Relaxed surfaces of PdMg2O4 (Cmmm)

Miller indices refer to the conventional cell with roughly a = 5.8 Å, b = 8.3 Å, c = 3.0 Å. A slab's termination, or an adsorbate's site, needn't be the most stable one. Unless it was free, the lattice is the bulk crystal's, which may come from another functional.

A (010) slab (16 Mg, 32 O and 8 Pd atoms), relaxed in r2SCAN+rVV10:
56
Lattice="2.9935 0 0 0 11.8485 0 0 0 31.2366" pbc="T T F"
O 1.497 4.628 7.22
Pd 0 5.924 7.191
O 1.497 7.22 7.22
O 0 0 9.127
O 0 5.924 9.142
Mg 1.497 4.367 9.244
Mg 1.497 7.482 9.244
Mg 1.497 1.329 9.359
O 0 2.906 9.373
O 0 8.942 9.373
Mg 1.497 10.52 9.359
O 1.497 1.622 11.429
Pd 0 2.942 11.384
O 1.497 4.272 11.356
O 1.497 7.576 11.356
Pd 0 8.907 11.384
O 1.497 10.226 11.429
O 0 2.969 13.391
O 0 8.88 13.391
Mg 1.497 1.485 13.531
Mg 1.497 4.445 13.477
Mg 1.497 7.403 13.477
Mg 1.497 10.364 13.531
O 0 0 13.643
O 0 5.924 13.584
Pd 0 0 15.645
O 1.497 1.326 15.643
O 1.497 4.599 15.593
Pd 0 5.924 15.591
O 1.497 7.25 15.593
O 1.497 10.523 15.643
O 0 5.924 17.593
O 0 0 17.653
Mg 1.497 4.44 17.706
Mg 1.497 7.409 17.706
Mg 1.497 1.479 17.759
O 0 2.956 17.846
O 0 8.893 17.846
Mg 1.497 10.37 17.759
O 1.497 4.302 19.807
O 1.497 7.547 19.807
O 1.497 1.652 19.881
Pd 0 2.983 19.852
Pd 0 8.866 19.852
O 1.497 10.197 19.881
O 0 3.018 21.864
Mg 1.497 4.596 21.878
Mg 1.497 7.253 21.878
O 0 8.831 21.864
Mg 1.497 1.558 21.993
Mg 1.497 10.291 21.993
O 0 0 22.094
O 0 5.924 22.109
Pd 0 0 24.046
O 1.497 1.296 24.016
O 1.497 10.552 24.016

A (010) slab (8 Mg, 16 O and 4 Pd atoms), relaxed in r2SCAN+rVV10 with the first 14 atoms held:
28
Lattice="2.9935 0 0 0 5.9242 0 0 0 29.2315" pbc="T T F"
O 0 2.962 11.389
Mg 1.497 1.481 11.499
Mg 1.497 4.443 11.499
O 0 0 11.608
Pd 0 0 13.613
O 1.497 1.326 13.613
O 1.497 4.599 13.613
O 0 0 15.618
Mg 1.497 1.481 15.728
Mg 1.497 4.443 15.728
O 0 2.962 15.837
O 1.497 1.637 17.842
Pd 0 2.962 17.842
O 1.497 4.288 17.842
O 0 0 7.103
O 0 2.962 7.344
Mg 1.497 1.352 7.361
Mg 1.497 4.572 7.361
O 1.497 1.639 9.403
Pd 0 2.962 9.377
O 1.497 4.285 9.403
O 0 2.962 19.836
Mg 1.497 1.514 19.985
Mg 1.497 4.411 19.985
O 0 0 20.077
Pd 0 0 22.039
O 1.497 1.29 22.004
O 1.497 4.635 22.004

A (201) slab (10 Mg, 20 O and 5 Pd atoms), relaxed in r2SCAN+rVV10:
35
Lattice="5.9683 0 0 -0.0252 5.9683 0 0 0 22.9633" pbc="T T F"
O 4.356 4.375 6.962
O 4.423 1.615 7.325
Pd 3.022 3.035 7.288
Mg 5.921 3.12 7.304
O 1.596 4.43 7.325
Mg 3.095 5.934 7.304
O 1.591 1.597 7.351
O 2.894 2.906 9.217
O 2.925 0.088 9.39
Pd 1.49 1.497 9.351
Mg 4.503 1.491 9.363
O 0.076 2.926 9.39
Mg 1.472 4.509 9.363
O 0.091 0.092 9.49
O 1.409 1.415 11.361
Pd 0 0 11.482
Mg 2.984 0 11.482
O 4.545 1.418 11.482
Mg -0.013 2.984 11.482
O 1.398 4.551 11.482
O 4.535 4.554 11.603
O 5.852 5.876 13.473
Mg 4.472 1.459 13.6
O 5.867 3.043 13.573
Mg 1.441 4.478 13.6
Pd 4.453 4.472 13.613
O 3.018 5.88 13.573
O 3.049 3.062 13.746
O 4.347 1.539 15.639
O 1.52 4.353 15.639
O 4.353 4.371 15.613
Mg 2.848 0.034 15.66
Mg 0.022 2.848 15.66
Pd 2.921 2.933 15.676
O 1.587 1.594 16.001

A (110) slab (12 Mg, 24 O and 6 Pd atoms), relaxed in r2SCAN+rVV10:
42
Lattice="5.9683 0 0 2.9654 5.1795 0 0 0 28.8772" pbc="T T F"
Mg 4.404 0.823 7.51
O 5.903 1.692 8.427
O 3.043 1.711 8.474
O 4.471 4.322 8.54
O 7.464 4.38 8.474
Mg 1.523 2.613 9.462
Pd 0.037 0.001 9.56
Pd 4.486 2.622 9.56
Mg 3.003 0.011 9.728
O 3.087 3.52 10.641
O 1.423 0.834 10.744
O 4.594 0.933 10.662
O 5.898 3.41 10.744
Mg 5.995 1.746 11.995
Mg 4.469 4.321 12.026
O 0.105 0.061 13.289
O 4.572 2.651 13.289
O 7.404 2.563 13.355
O 5.899 5.15 13.351
Pd 1.527 0.885 14.439
Mg 4.511 0.885 14.439
Mg 3.009 3.475 14.439
Pd 5.994 3.475 14.439
O 6.088 1.799 15.526
O 4.583 4.387 15.523
O 2.948 1.709 15.589
O 7.415 4.299 15.589
Mg 3.026 0.024 16.882
Mg 1.55 2.629 16.851
O 1.63 0.936 18.134
O 6.089 3.539 18.134
O 4.428 0.837 18.215
O 2.932 3.43 18.236
Mg 6.019 1.76 19.15
Pd 3.016 1.77 19.317
Pd 7.501 4.328 19.317
Mg 4.495 4.336 19.415
O 1.548 2.627 20.337
O 5.979 0.059 20.404
O 4.523 2.569 20.404
O 3.119 0.078 20.45
Mg 4.618 0.947 21.367
